Relaxed crystal structures

LaZrF7 (P21), relaxed in PBE0:
{"group": "P2_1", "cell": {"a": 6.325, "b": 5.993, "c": 8.576, "beta": 102.69}, "sites": [["La", "2a", 0.1579, 0, 0.1902], ["Zr", "2a", 0.3117, 0.0071, 0.7245], ["F", "2a", 0.0796, 0.7743, 0.7096], ["F", "2a", 0.0442, 0.7023, 0.0187], ["F", "2a", 0.0974, 0.2595, 0.7067], ["F", "2a", 0.2689, 1.0014, 0.4854], ["F", "2a", 0.3534, 0.0145, 0.9627], ["F", "2a", 0.4557, 0.7403, 0.2648], ["F", "2a", 0.4505, 0.2761, 0.2548]]}

Rb2LaF5 (Pnma), relaxed in PBE0:
{"group": "Pnma", "cell": {"a": 11.527, "b": 7.835, "c": 7.004}, "sites": [["Rb", "8d", 0.6713, 0.4973, 0.5289], ["La", "4c", 0.5022, 0.25, 0.0613], ["F", "4c", 0.5123, 0.25, 0.3927], ["F", "4c", 0.308, 0.25, 0.1625], ["F", "4c", 0.666, 0.25, 0.8656], ["F", "8d", 0.5784, 0.5307, 0.1427]]}

Cs2LaF5 (Pnma), relaxed in PBE0:
{"group": "Pnma", "cell": {"a": 12.166, "b": 7.993, "c": 7.331}, "sites": [["Cs", "8d", 0.6705, 0.4982, 0.5321], ["La", "4c", 0.5019, 0.25, 0.0556], ["F", "4c", 0.5156, 0.25, 0.3718], ["F", "4c", 0.3181, 0.25, 0.1499], ["F", "4c", 0.6601, 0.25, 0.8754], ["F", "8d", 0.5711, 0.531, 0.1383]]}

Cs2LaF5 (Pnma), relaxed in r2SCAN:
{"group": "Pnma", "cell": {"a": 12.017, "b": 7.993, "c": 7.257}, "sites": [["Cs", "8d", 0.67, 0.4979, 0.5364], ["La", "4c", 0.5023, 0.25, 0.0554], ["F", "4c", 0.515, 0.25, 0.3752], ["F", "4c", 0.316, 0.25, 0.1491], ["F", "4c", 0.6623, 0.25, 0.8728], ["F", "8d", 0.5717, 0.5307, 0.1411]]}

Rb3LaF6 (P21/c), relaxed in PBE0:
{"group": "P2_1/n", "cell": {"a": 6.753, "b": 7.001, "c": 9.652, "beta": 91.12}, "sites": [["La", "2a", 0, 0, 0], ["Rb", "2d", 0, 0, 0.5], ["Rb", "4e", 0.5184, 0.9506, 0.2426], ["F", "4e", 0.1209, 0.0682, 0.2224], ["F", "4e", 0.7216, 0.1786, 0.051], ["F", "4e", 0.1736, 0.2658, 0.9207]]}

Ba2LaF7 (Immm), relaxed in PBE0:
{"group": "Immm", "cell": {"a": 4.127, "b": 12.53, "c": 6.465}, "sites": [["La", "2a", 0, 0, 0], ["Ba", "4g", 0, 0.3481, 0], ["F", "2c", 0, 0, 0.5], ["F", "4j", 0.5, 0, 0.1976], ["F", "8l", 0, 0.1634, 0.2113]]}

Cs2LaF5 (Pnma), relaxed in PBE0:
{"group": "Pnma", "cell": {"a": 8.948, "b": 6.679, "c": 13.538}, "sites": [["La", "4c", 0.172, 0.25, 0.0573], ["Cs", "4c", 0.3556, 0.75, -0.0861], ["Cs", "4c", 0.98, 0.75, 0.253], ["F", "4a", 0, 0, 0], ["F", "4c", 0.2631, 0.25, -0.1047], ["F", "4c", 1.0514, 0.25, 0.2056], ["F", "8d", 0.3431, 0.0079, 0.0959]]}

Cs2LaF5 (Cmcm), relaxed in PBE0:
{"group": "Cmcm", "cell": {"a": 12.698, "b": 7.402, "c": 7.97}, "sites": [["Cs", "8e", 0.3408, 0, 0], ["La", "4c", 0, 0.0743, 0.25], ["F", "4c", 0, 0.3901, 0.25], ["F", "8g", 0.1802, 0.1264, 0.25], ["F", "8f", 0, 0.8294, 0.0505]]}
